Relaxed structures from a DFT study of an O vacancy near the interface of HfO2/SiO2 on Si(001)

They can include metastable forms and reference structures, such as a clean host or a free molecule. Learned potentials proposed many of the starting structures, and made any amorphous part.

A periodic cell (H4Hf33O129Si122, charge +1, net moment 1 μB), relaxed in r2SCAN:
288
Lattice="10.8885 0 0 0 10.8885 0 1.0762 -0.3654 37.9438" pbc="T T T"
O 2.867 2.743 0.106
O 8.333 8.121 0.16
Si 4.042 3.871 0.28
Si 9.462 9.29 0.271
Si 1.613 1.739 0.408
Si 2.019 7.076 0.364
Si 4.121 9.408 0.405
Si 7.211 6.986 0.481
Si 7.516 1.811 0.584
Si 9.189 3.586 0.598
Si 0.253 8.166 1.532
Si 2.845 0.066 1.607
Si 8.489 0.033 1.723
Si 5.679 2.8 1.652
Si 3.036 5.481 1.706
Si 5.646 8.209 1.729
Si 0.117 2.776 1.835
Si 8.319 5.4 1.781
Si 4.281 1.394 2.973
Si 9.795 6.809 2.985
Si 1.544 9.547 2.989
Si 7.04 9.582 3.045
Si 6.939 4.122 3.15
Si 1.57 4.172 3.057
Si 4.355 6.818 3.115
Si 9.801 1.311 3.186
Si 5.638 0.04 4.378
Si 8.362 2.721 4.429
Si 2.937 2.755 4.367
Si 0.224 5.503 4.428
Si 2.925 8.202 4.374
Si 8.415 8.178 4.362
Si 0.272 -0.038 4.485
Si 5.656 5.482 4.524
Si 1.618 1.386 5.781
Si 6.994 1.377 5.771
Si 4.262 4.095 5.792
Si 9.744 4.105 5.765
Si 7.068 6.849 5.797
Si 1.58 6.859 5.77
Si 9.748 9.512 5.785
Si 4.294 9.555 5.756
Si 8.374 0.01 7.104
Si 0.223 2.741 7.123
Si 5.646 2.741 7.127
Si 2.922 5.487 7.124
Si 5.671 8.203 7.13
Si 2.961 0.03 7.152
Si 8.402 5.461 7.155
Si 0.217 8.172 7.152
Si 4.327 1.388 8.515
Si 9.726 1.374 8.469
Si 1.574 4.128 8.479
Si 7.005 4.095 8.488
Si 4.304 6.822 8.487
Si 9.756 6.82 8.527
Si 1.58 9.54 8.492
Si 7.041 9.558 8.493
Si 11.064 -0.011 9.822
Si 8.351 2.72 9.843
Si 2.967 2.797 9.822
Si 5.707 0.031 9.859
Si 5.659 5.457 9.857
Si 11.111 5.456 9.873
Si 2.96 8.192 9.853
Si 8.378 8.188 9.869
Si 1.573 1.394 11.058
Si 9.689 4.103 11.179
Si 1.593 6.83 11.214
Si 7.002 6.827 11.22
Si 4.372 9.541 11.195
Si 7.034 1.366 11.28
Si 4.326 4.112 11.265
Si 9.713 9.545 11.261
Si 2.988 0.106 12.383
Si 11.059 2.668 12.406
Si 2.972 5.519 12.599
Si 8.358 5.48 12.575
Si 5.693 8.181 12.639
Si 11.115 8.182 12.575
Si 8.333 -0.033 12.692
Si 5.686 2.736 12.652
Si 1.518 4.051 13.688
Si 1.691 9.619 13.713
Si 4.286 1.326 13.933
Si 9.794 1.338 13.907
Si 7.036 4.123 14.016
Si 9.742 6.834 13.953
Si 4.271 6.899 14.055
Si 7.009 9.492 14.165
Si 2.611 2.532 15.041
Si 0.57 0.194 15.12
Si 10.942 5.186 15.077
Si 8.742 2.971 15.186
Si 3.291 8.765 15.185
Si 5.093 10.406 15.239
Si 5.879 5.744 15.32
Si 8.24 7.861 15.488
O 1.572 1.396 15.615
O 9.852 4.086 15.698
O 7.062 6.772 15.779
H 0.841 5.801 16.17
O 3.02 3.418 16.352
O 8.181 2.187 16.512
O 11.167 10.212 16.491
H 5.354 -0.061 16.647
O 2.475 8.616 16.639
O 5.203 5.324 16.745
O 8.874 8.103 17.005
Si 1.26 9.332 17.452
Si 2.575 3.424 17.901
Si 7.886 2.657 18.025
O 6.441 3.395 18.006
O 9.999 5.923 18.047
O 1.06 4.016 18.093
Si 5.336 4.567 18.15
Si 9.783 7.519 18.22
O 11.23 8.232 18.198
O 2.649 1.905 18.425
O 9.213 3.478 18.511
O 3.819 4.195 18.634
O 1.92 10.264 18.596
Si 10.485 4.497 18.655
O 7.638 1.4 18.988
O 5.978 5.479 19.334
Si 2.045 0.774 19.371
O 9.092 7.794 19.702
O 0.567 1.326 19.828
O 6.781 10.026 20.034
O 10.7 4.699 20.246
Si 7.627 0.504 20.315
O 9.214 0.23 20.649
O 2.959 0.574 20.688
Si 6.367 5.098 20.857
Si 10.525 1.034 21.092
O 7.809 4.446 21.189
Si 9.213 7.981 21.306
Hf 6.015 8.727 21.29
O 5.228 4.082 21.464
O 6.369 6.57 21.558
O 7.077 1.215 21.655
O 4.146 8.182 21.73
O 3.21 5.721 21.767
O 10.295 8.988 21.831
Hf 9.717 4.453 21.855
O 10.139 2.383 21.999
O 2.708 3.148 22.105
O 9.337 6.537 22.102
O 7.839 8.471 22.106
Si 3.824 4.297 22.2
O 1.595 7.768 22.159
O 11.425 0.328 22.274
Si 3.05 7.205 22.365
Hf 2.91 1.043 22.577
O 5.512 10.129 22.615
O 11.245 4.876 23.204
Hf 0.777 9.252 23.186
Hf 7.568 6.589 23.349
Hf 6.545 0.804 23.516
O 4.668 1.715 23.477
O 2.726 10.029 23.45
O 6.426 4.944 23.84
O 1.606 1.843 23.89
O 3.836 4.428 23.892
Hf 10.423 1.585 24.018
O 8.402 1.992 24.032
O 3.381 7.217 24.046
O 8.843 4.893 24.053
O 5.886 7.57 24.066
Hf 1.772 3.867 24.223
Hf 4.551 9.225 24.255
O 11.495 7.851 24.7
O 10.553 10.583 24.69
Hf 10.43 6.073 24.804
O 8.741 7.448 24.808
O 6.49 10.094 24.888
Hf 7.48 3.589 25.022
Hf 4.997 5.895 24.976
O 10.937 3.098 25.306
O 4.171 0.155 25.438
O 6.428 1.752 25.422
Hf 4.402 2.307 25.55
O 1.362 5.509 25.504
O 2.618 3.094 25.964
O 5.537 4.014 26.027
Hf 2.209 7.343 26.04
O 3.863 8.664 26.17
O 6.643 6.273 26.277
O 3.722 5.957 26.512
Hf 10.737 10.435 26.724
Hf 6.125 -0.083 26.769
O 9.883 6.103 26.796
Hf 8.267 7.554 26.76
O 1.596 0.743 26.925
O 9.89 1.369 26.927
O 7.977 3.769 26.922
O 1.474 9.157 26.877
Hf 0.965 2.654 27.215
Hf 3.248 10.376 27.235
O 9.849 8.684 27.345
O 4.565 1.432 27.419
O 6.872 8.946 27.47
Hf 6.455 4.975 27.851
O 1.937 6.991 28.093
O 7.067 1.122 28.222
O 10.32 3.714 28.211
Hf 8.769 2.305 28.298
O 2.194 3.816 28.374
Hf 3.306 5.538 28.526
O 7.948 6.286 28.51
O 4.843 3.945 28.631
Hf 9.775 5.543 28.804
O 5.173 6.511 28.776
O 4.894 10.162 28.794
Hf 11.526 8.556 28.898
O 10.588 10.437 28.853
Hf 5.535 2.169 29.139
O 2.399 9.729 29.126
Hf 5.847 8.343 29.201
O 0.964 1.851 29.383
O 7.32 3.532 29.353
O 10.739 6.94 29.784
O 3.833 1.471 29.981
O 9.212 1.824 30.213
Hf 2.371 2.958 30.236
O 7.404 8.355 30.321
O 2.826 5.138 30.4
Hf 3.577 10.344 30.503
Hf 10.869 0.481 30.596
O 9.562 4.566 30.757
O 4.642 8.658 30.879
O 11.492 9.275 30.873
O 5.867 2.54 31.234
Hf 7.919 3.217 31.388
O 1.955 0.793 31.576
O 1.078 3.618 31.7
Si 7.683 8.436 31.905
Si 10.606 4.44 31.984
O 7.095 4.931 32.043
O 3.534 3.396 32.06
O 2.43 7.249 32.189
O 9.116 7.803 32.206
Hf 11.088 7.877 32.22
O 9.876 0.159 32.32
O 7.46 9.971 32.342
Si 4.85 2.599 32.523
Hf 2.561 5.21 32.466
O 11.258 5.815 32.504
O 7.784 1.719 32.645
O 6.479 7.587 32.698
O 3.197 9.824 32.654
O 4.267 1.112 32.871
O 4.729 5.933 32.908
Hf 4.097 7.965 32.923
Si 8.402 0.267 32.961
Si 2.755 0.465 32.984
O 9.765 3.585 33.094
Si 6.389 5.935 33.064
O 5.452 3.319 33.85
O 11.151 8.778 33.936
O 1.93 0.784 34.294
O 2.408 5.25 34.412
O 7.199 5.856 34.474
O 8.253 0.083 34.575
Si 9.982 3.44 34.764
O 3.448 7.639 34.768
O 11.509 2.879 35.072
O 9.261 7.48 35.227
O 8.772 2.527 35.279
O 3.482 2.556 35.301
O 9.645 4.934 35.272
Si 1.961 1.953 35.441
Si 5.11 2.81 35.387
Si 2.456 6.503 35.435
Si 10.736 8.184 35.388
O 6.186 1.576 35.532
Si 8.484 6.074 35.468
Si 7.799 1.255 35.594
O 11.843 7.053 35.7
O 5.438 3.829 36.611
O 10.79 9.268 36.61
O 1.882 1.253 36.894
O 2.878 5.93 36.887
O 7.856 6.013 36.957
O 8.148 0.788 37.083
H 5.846 9.614 37.137
H 10.734 3.632 37.201
O 4.111 7.912 37.862

A periodic cell (H4Hf33O129Si122, charge +1, net moment 1 μB), relaxed in r2SCAN:
288
Lattice="10.8885 0 0 0 10.8885 0 1.0762 -0.3654 37.9438" pbc="T T T"
O 2.856 2.746 0.117
O 8.323 8.118 0.177
Si 4.035 3.872 0.285
Si 9.448 9.292 0.288
Si 1.595 1.755 0.427
Si 2.001 7.07 0.384
Si 4.104 9.4 0.405
Si 7.193 6.993 0.503
Si 7.511 1.812 0.568
Si 9.182 3.592 0.601
Si 0.243 8.171 1.545
Si 2.832 0.066 1.603
Si 5.676 2.797 1.647
Si 8.477 0.041 1.727
Si 3.032 5.481 1.715
Si 5.632 8.22 1.743
Si 8.31 5.402 1.787
Si 0.105 2.788 1.855
Si 4.275 1.392 2.969
Si 9.787 6.81 2.992
Si 1.538 9.55 2.994
Si 1.567 4.177 3.069
Si 4.349 6.82 3.123
Si 7.033 9.59 3.052
Si 9.792 1.313 3.193
Si 6.933 4.118 3.151
Si 5.632 0.046 4.383
Si 8.357 2.724 4.434
Si 2.935 2.755 4.369
Si 0.221 5.509 4.436
Si 2.92 8.206 4.378
Si 8.41 8.182 4.365
Si 0.267 -0.034 4.487
Si 5.654 5.483 4.525
Si 1.617 1.387 5.782
Si 6.992 1.38 5.775
Si 4.262 4.096 5.792
Si 9.743 4.107 5.768
Si 7.067 6.849 5.798
Si 1.579 6.864 5.774
Si 9.747 9.515 5.786
Si 4.292 9.556 5.758
Si 8.376 0.014 7.103
Si 0.225 2.744 7.123
Si 5.648 2.747 7.128
Si 2.925 5.49 7.123
Si 5.672 8.205 7.129
Si 2.961 0.031 7.152
Si 8.404 5.464 7.155
Si 0.219 8.177 7.153
Si 4.331 1.389 8.509
Si 9.729 1.377 8.47
Si 1.579 4.131 8.475
Si 7.011 4.097 8.489
Si 4.309 6.822 8.488
Si 9.76 6.823 8.523
Si 1.584 9.541 8.494
Si 7.046 9.558 8.488
Si 11.069 -0.008 9.821
Si 8.358 2.723 9.845
Si 2.975 2.8 9.814
Si 5.715 0.035 9.85
Si 5.667 5.46 9.858
Si 11.117 5.459 9.865
Si 2.967 8.194 9.853
Si 8.384 8.189 9.863
Si 1.584 1.399 11.048
Si 9.701 4.109 11.176
Si 1.599 6.828 11.209
Si 7.017 6.828 11.217
Si 4.386 9.545 11.185
Si 7.039 1.366 11.277
Si 4.336 4.109 11.26
Si 9.717 9.546 11.257
Si 3.006 0.115 12.367
Si 11.077 2.676 12.397
Si 2.981 5.513 12.589
Si 8.376 5.485 12.577
Si 5.711 8.188 12.628
Si 11.122 8.183 12.566
Si 8.338 -0.032 12.687
Si 5.694 2.735 12.653
Si 1.536 4.046 13.692
Si 1.709 9.623 13.682
Si 4.293 1.323 13.935
Si 9.809 1.342 13.883
Si 7.056 4.119 14.01
Si 9.761 6.841 13.96
Si 4.288 6.897 14.026
Si 7.022 9.493 14.168
Si 0.577 0.187 15.088
Si 2.616 2.52 15.054
Si 10.967 5.191 15.076
Si 8.773 2.972 15.176
Si 3.296 8.749 15.152
Si 5.095 10.396 15.234
Si 5.895 5.747 15.291
Si 8.255 7.862 15.498
O 1.574 1.38 15.621
O 9.875 4.092 15.692
O 7.073 6.772 15.767
H 0.868 5.797 16.173
O 3.029 3.402 16.365
O 11.144 10.166 16.426
O 8.247 2.178 16.51
H 5.348 -0.076 16.645
O 2.455 8.563 16.585
O 5.203 5.327 16.709
O 8.867 8.088 17.029
Si 1.253 9.309 17.391
Si 2.619 3.415 17.925
O 6.489 3.414 17.946
Si 7.928 2.668 18.011
O 10.028 5.917 18.042
O 1.1 4.004 18.126
Si 5.376 4.574 18.109
Si 9.798 7.509 18.232
O 11.237 8.235 18.19
O 2.731 1.901 18.454
O 9.252 3.479 18.535
O 1.941 10.274 18.479
O 3.87 4.207 18.625
Si 10.525 4.503 18.67
O 7.639 1.424 18.977
Si 2.091 0.732 19.331
O 6.055 5.494 19.271
O 9.135 7.772 19.731
O 0.622 1.313 19.787
O 6.822 10.036 20.003
Si 7.658 0.521 20.295
O 10.735 4.75 20.257
O 9.251 0.257 20.602
O 2.977 0.388 20.634
Si 6.402 5.138 20.806
Si 10.559 1.067 21.043
O 7.861 4.578 21.237
Hf 6.029 8.736 21.236
Si 9.242 8.006 21.333
O 5.299 4.125 21.427
O 6.326 6.614 21.494
O 7.114 1.221 21.642
O 2.925 3.001 21.643
O 3.214 5.699 21.666
O 10.158 2.425 21.931
Hf 9.784 4.495 21.883
O 10.291 9.048 21.854
Si 3.821 4.241 22.049
O 4.186 8.186 21.982
O 1.618 7.786 22.13
O 7.825 8.469 22.076
O 11.456 0.379 22.243
O 9.398 6.588 22.177
Si 3.028 7.129 22.385
Hf 2.943 1.111 22.453
O 5.556 10.129 22.557
Hf 0.83 9.297 23.166
O 11.288 4.946 23.262
Hf 7.519 6.521 23.28
O 2.738 10.087 23.429
Hf 6.58 0.772 23.496
O 4.684 1.666 23.471
O 1.663 2.066 23.708
O 3.751 4.313 23.76
O 6.414 4.893 23.824
Hf 10.51 1.607 23.95
O 8.467 1.956 24.033
O 8.859 4.86 24.04
O 3.287 7.017 24.052
O 5.842 7.483 24.068
Hf 4.54 9.152 24.119
Hf 1.754 3.975 24.418
O 10.726 -0.231 24.685
O 11.491 7.866 24.666
Hf 10.347 6.186 24.791
O 8.602 7.362 24.784
O 6.504 10.036 24.837
Hf 7.487 3.548 24.999
Hf 4.948 5.81 24.956
O 10.963 3.012 25.349
O 4.267 0.079 25.419
O 6.448 1.716 25.381
Hf 4.416 2.248 25.541
O 1.156 5.488 25.7
O 2.65 3.068 26.025
O 5.514 3.952 25.972
O 3.655 8.649 25.99
Hf 2.14 7.276 26.096
O 6.518 6.262 26.306
O 3.649 5.87 26.486
Hf 6.177 -0.138 26.715
Hf 8.07 7.615 26.725
O 8.939 9.394 26.725
Hf 10.581 10.404 26.743
O 1.591 0.738 26.867
O 7.974 3.812 26.884
O 9.924 6.557 26.884
O 1.269 9.044 26.996
Hf 3.125 10.363 27.017
O 9.971 1.382 27.112
Hf 0.951 2.631 27.276
O 4.58 1.297 27.414
O 6.527 8.874 27.53
Hf 6.45 4.947 27.886
O 7.143 1.156 28.039
O 10.304 3.861 28.175
O 2.106 6.995 28.177
Hf 8.765 2.394 28.319
O 2.16 3.816 28.419
O 7.962 6.257 28.495
O 4.868 3.856 28.6
Hf 3.409 5.46 28.566
Hf 9.832 5.703 28.796
O 5.198 6.504 28.827
O 10.651 10.158 28.883
O 2.859 9.755 29.007
Hf 1.071 8.579 29.083
Hf 5.548 1.966 29.175
Hf 5.735 8.435 29.347
O 0.907 1.824 29.367
O 7.285 3.485 29.379
O 5.441 -0.263 29.655
O 10.817 7.096 29.827
O 3.713 1.59 29.965
O 9.223 1.815 30.204
Hf 2.297 2.987 30.275
O 7.344 8.251 30.343
O 2.827 5.148 30.427
Hf 10.852 0.446 30.566
O 9.524 4.645 30.746
Hf 3.707 10.488 30.65
O 4.476 8.593 30.957
O 0.953 9.361 30.967
O 5.834 2.55 31.252
Hf 7.882 3.248 31.391
O 1.878 0.88 31.629
O 1.014 3.693 31.732
Si 7.658 8.424 31.919
Si 10.541 4.52 31.997
O 3.475 3.421 32.103
O 7.046 4.939 32.071
O 2.371 7.259 32.249
O 9.131 7.875 32.178
Hf 11.106 7.943 32.23
O 9.842 0.05 32.252
O 7.407 9.964 32.324
Si 4.803 2.622 32.516
Hf 2.503 5.226 32.496
O 11.194 5.887 32.536
O 7.815 1.712 32.606
O 6.475 7.59 32.745
O 4.206 1.115 32.801
O 3.161 9.864 32.759
Si 8.378 0.243 32.924
Si 2.673 0.5 33.022
O 4.687 5.959 32.96
Hf 4.029 7.985 32.985
O 9.707 3.648 33.1
Si 6.345 5.945 33.097
O 5.423 3.302 33.854
O 11.135 8.78 33.974
O 1.872 0.814 34.342
O 2.349 5.243 34.442
O 8.246 0.087 34.544
O 7.156 5.846 34.506
Si 9.942 3.471 34.767
O 3.369 7.639 34.825
O 11.471 2.917 35.08
O 9.208 7.497 35.238
O 8.741 2.535 35.26
O 3.459 2.558 35.312
O 9.604 4.949 35.309
Si 5.091 2.8 35.393
Si 10.692 8.179 35.414
O 6.168 1.563 35.526
Si 1.921 1.996 35.47
Si 8.439 6.087 35.493
Si 2.389 6.49 35.473
Si 7.785 1.251 35.575
O 11.772 7.027 35.743
O 5.429 3.819 36.614
O 10.761 9.273 36.627
O 1.84 1.301 36.923
O 2.826 5.913 36.92
O 7.815 6.03 36.984
O 8.149 0.787 37.063
H 5.829 9.6 37.133
H 10.739 3.644 37.212
O 4.1 7.895 37.867

A periodic cell (H4Hf33O129Si122, charge -1, net moment 1 μB), relaxed in r2SCAN:
288
Lattice="10.8885 0 0 0 10.8885 0 1.0762 -0.3654 37.9438" pbc="T T T"
O 2.864 2.737 0.115
O 8.327 8.116 0.149
Si 9.464 9.279 0.245
Si 4.042 3.862 0.284
Si 1.607 1.742 0.428
Si 2.012 7.064 0.373
Si 4.113 9.396 0.423
Si 7.207 6.983 0.485
Si 7.515 1.806 0.577
Si 9.187 3.58 0.612
Si 0.246 8.161 1.531
Si 2.835 0.059 1.618
Si 8.492 0.023 1.708
Si 5.679 2.791 1.654
Si 3.035 5.472 1.712
Si 5.644 8.202 1.741
Si 8.31 5.396 1.788
Si 0.112 2.772 1.857
Si 4.277 1.389 2.981
Si 9.788 6.806 2.991
Si 1.532 9.54 2.998
Si 7.044 9.579 3.049
Si 1.569 4.169 3.073
Si 4.348 6.812 3.127
Si 9.791 1.298 3.194
Si 6.93 4.117 3.158
Si 5.637 0.035 4.38
Si 2.934 2.748 4.375
Si 8.353 2.713 4.426
Si 0.218 5.502 4.434
Si 2.916 8.197 4.376
Si 8.412 8.172 4.366
Si 5.648 5.477 4.532
Si 0.264 10.842 4.492
Si 1.613 1.379 5.788
Si 6.989 1.373 5.778
Si 4.257 4.087 5.803
Si 9.735 4.097 5.767
Si 7.064 6.844 5.803
Si 1.574 6.855 5.779
Si 4.288 9.549 5.758
Si 9.742 9.502 5.796
Si 8.367 0.004 7.102
Si 0.216 2.736 7.12
Si 5.643 2.734 7.13
Si 2.914 5.479 7.124
Si 5.664 8.198 7.127
Si 2.957 0.023 7.152
Si 8.397 5.454 7.153
Si 0.212 8.164 7.157
Si 4.319 1.384 8.519
Si 9.719 1.369 8.468
Si 1.564 4.121 8.482
Si 7.004 4.088 8.492
Si 4.296 6.817 8.485
Si 9.748 6.812 8.53
Si 1.577 9.533 8.496
Si 7.031 9.553 8.494
Si 11.059 -0.014 9.815
Si 8.351 2.712 9.839
Si 2.957 2.79 9.819
Si 5.65 5.451 9.848
Si 2.956 8.184 9.848
Si 5.697 0.025 9.858
Si 11.101 5.447 9.872
Si 8.37 8.183 9.861
Si 1.566 1.385 11.061
Si 9.688 4.088 11.186
Si 1.589 6.823 11.21
Si 6.992 6.822 11.21
Si 4.36 9.534 11.195
Si 7.031 1.361 11.276
Si 4.318 4.108 11.26
Si 9.707 9.542 11.254
Si 2.97 0.089 12.385
Si 11.065 2.658 12.415
Si 5.676 2.732 12.638
Si 2.968 5.515 12.596
Si 8.344 5.468 12.553
Si 5.682 8.177 12.624
Si 11.11 8.179 12.564
Si 8.332 -0.037 12.683
Si 1.529 4.041 13.704
Si 1.671 9.611 13.734
Si 4.277 1.317 13.919
Si 9.789 1.329 13.914
Si 9.732 6.819 13.922
Si 7.017 4.127 14.004
Si 4.255 6.916 14.049
Si 7.005 9.482 14.147
Si 2.621 2.515 15.057
Si 10.934 5.184 15.059
Si 0.558 0.186 15.15
Si 8.728 2.978 15.163
Si 3.279 8.777 15.209
Si 5.092 10.402 15.223
Si 5.858 5.756 15.304
Si 8.239 7.844 15.451
O 1.569 1.388 15.619
O 9.841 4.088 15.683
O 7.058 6.764 15.773
H 0.828 5.81 16.151
O 3.053 3.323 16.409
O 8.157 2.205 16.493
H 5.365 -0.054 16.626
O 11.19 10.248 16.558
O 5.151 5.366 16.727
O 2.488 8.656 16.685
O 8.904 8.091 16.954
Si 1.276 9.362 17.522
Si 7.86 2.69 18
Si 2.582 3.382 17.951
O 6.448 3.483 17.968
O 10.026 5.912 18.014
O 1.058 3.976 18.084
Si 5.313 4.621 18.137
Si 9.783 7.506 18.191
O 11.22 8.247 18.226
O 9.21 3.466 18.502
O 2.664 1.904 18.584
O 3.813 4.213 18.643
Si 10.489 4.485 18.645
O 1.945 10.262 18.696
O 7.522 1.433 18.937
O 5.949 5.545 19.315
Si 2.051 0.759 19.524
O 9.009 7.746 19.636
O 11.443 1.277 19.919
O 6.685 10.052 20.005
O 10.708 4.709 20.228
Si 7.548 0.531 20.258
O 9.133 0.239 20.524
Si 6.381 5.157 20.827
O 2.918 0.576 20.877
Si 10.403 1.025 21.105
O 7.823 4.501 21.127
Si 9.2 7.975 21.232
Hf 6.01 8.778 21.326
O 5.272 4.128 21.458
O 6.381 6.629 21.537
O 7.05 1.24 21.617
O 10.368 8.934 21.615
O 3.261 5.745 21.707
Hf 9.723 4.449 21.845
O 4.157 8.221 21.88
O 10.052 2.405 21.96
O 9.317 6.557 22.076
O 7.862 8.541 22.074
O 2.81 3.145 22.192
Si 3.882 4.342 22.221
O 1.565 7.691 22.164
O 11.076 0.269 22.376
Si 3.029 7.185 22.388
O 5.406 10.262 22.582
Hf 3.12 1.016 22.786
Hf 0.696 9.215 23.143
O 11.284 4.836 23.167
Hf 7.593 6.607 23.343
O 2.599 9.941 23.333
Hf 6.562 0.869 23.499
O 4.868 1.947 23.534
O 1.582 1.791 23.784
O 6.467 4.981 23.85
O 3.847 4.564 23.884
Hf 10.423 1.503 24.027
O 8.403 1.975 24.012
O 8.865 4.861 23.998
O 3.369 7.214 24.064
O 5.898 7.6 24.058
Hf 1.827 3.819 24.18
Hf 4.476 9.199 24.167
O 11.467 7.8 24.664
O 10.568 10.523 24.741
Hf 10.456 6.009 24.78
O 8.755 7.416 24.808
O 6.334 10.128 24.859
Hf 7.5 3.595 25.035
Hf 5.04 5.917 25.002
O 3.793 0.317 25.074
O 10.973 3.085 25.279
O 6.546 1.687 25.521
O 1.408 5.482 25.474
Hf 4.508 2.237 25.698
O 2.677 3.025 25.905
O 5.582 4.012 26.004
Hf 2.18 7.343 26.011
O 3.763 8.787 26.068
O 6.681 6.27 26.338
O 3.761 6.028 26.518
Hf 7.064 -0.239 26.638
O 9.901 6.038 26.726
O 1.38 0.765 26.8
Hf 8.309 7.553 26.777
O 1.324 9.15 26.817
Hf 10.389 10.307 26.78
O 8.001 3.784 26.921
Hf 2.994 10.528 26.891
O 9.8 1.383 26.95
Hf 0.945 2.687 27.169
O 4.419 1.176 27.426
O 6.748 8.902 27.534
O 9.946 8.384 27.681
Hf 6.493 4.94 27.923
O 1.96 6.965 28.068
O 7.163 1.121 28.163
O 10.355 3.804 28.22
Hf 8.812 2.407 28.34
O 2.205 3.851 28.311
Hf 3.387 5.524 28.509
O 4.865 3.803 28.581
O 8.057 6.21 28.552
Hf 9.934 5.689 28.787
O 5.232 6.496 28.814
Hf 0.822 8.579 28.895
O 2.735 9.757 28.85
O 10.647 10.424 28.881
Hf 5.511 1.895 29.165
O 0.959 1.885 29.346
Hf 5.773 8.441 29.33
O 7.294 3.473 29.379
O 5.336 10.525 29.584
O 10.918 7.019 29.946
O 3.705 1.531 29.991
O 9.263 1.869 30.248
Hf 2.361 3.026 30.191
O 2.835 5.18 30.378
O 7.352 8.266 30.35
Hf 3.546 10.371 30.523
Hf 10.907 0.524 30.59
O 9.555 4.634 30.734
O 0.954 9.359 30.845
O 4.432 8.519 30.872
O 5.854 2.495 31.232
Hf 7.905 3.228 31.373
O 1.917 0.846 31.634
O 1.063 3.675 31.674
Si 7.697 8.421 31.922
O 3.53 3.435 32.037
Si 10.585 4.493 31.968
O 7.072 4.929 32.05
Hf 11.155 7.905 32.114
O 2.396 7.246 32.241
O 9.163 7.858 32.154
O 9.872 0.073 32.265
O 7.445 9.959 32.331
Si 4.83 2.616 32.505
Hf 2.53 5.215 32.463
O 11.239 5.849 32.537
O 7.824 1.711 32.62
O 6.5 7.588 32.733
O 3.215 9.852 32.708
Si 8.409 0.247 32.928
O 4.234 1.151 32.898
O 4.72 5.952 32.925
Hf 4.065 7.974 32.943
Si 2.736 0.486 33.014
O 9.767 3.614 33.081
Si 6.374 5.935 33.075
O 5.437 3.33 33.841
O 11.169 8.733 33.896
O 1.916 0.777 34.336
O 2.413 5.228 34.415
O 7.187 5.835 34.484
O 8.269 0.081 34.551
Si 9.983 3.453 34.748
O 3.42 7.631 34.794
O 11.507 2.892 35.072
O 9.244 7.478 35.205
O 8.778 2.526 35.252
O 3.479 2.555 35.316
O 9.637 4.933 35.285
Si 10.734 8.161 35.344
Si 5.109 2.808 35.375
Si 2.436 6.482 35.438
O 6.194 1.577 35.504
Si 1.954 1.963 35.459
Si 8.475 6.073 35.468
Si 7.808 1.254 35.568
O 11.815 7.013 35.696
O 5.441 3.813 36.613
O 10.79 9.242 36.579
O 1.865 1.275 36.917
O 2.858 5.918 36.897
O 7.847 6.017 36.96
O 8.151 0.798 37.064
H 10.739 3.629 37.218
H 5.838 9.607 37.156
O 4.11 7.897 37.868
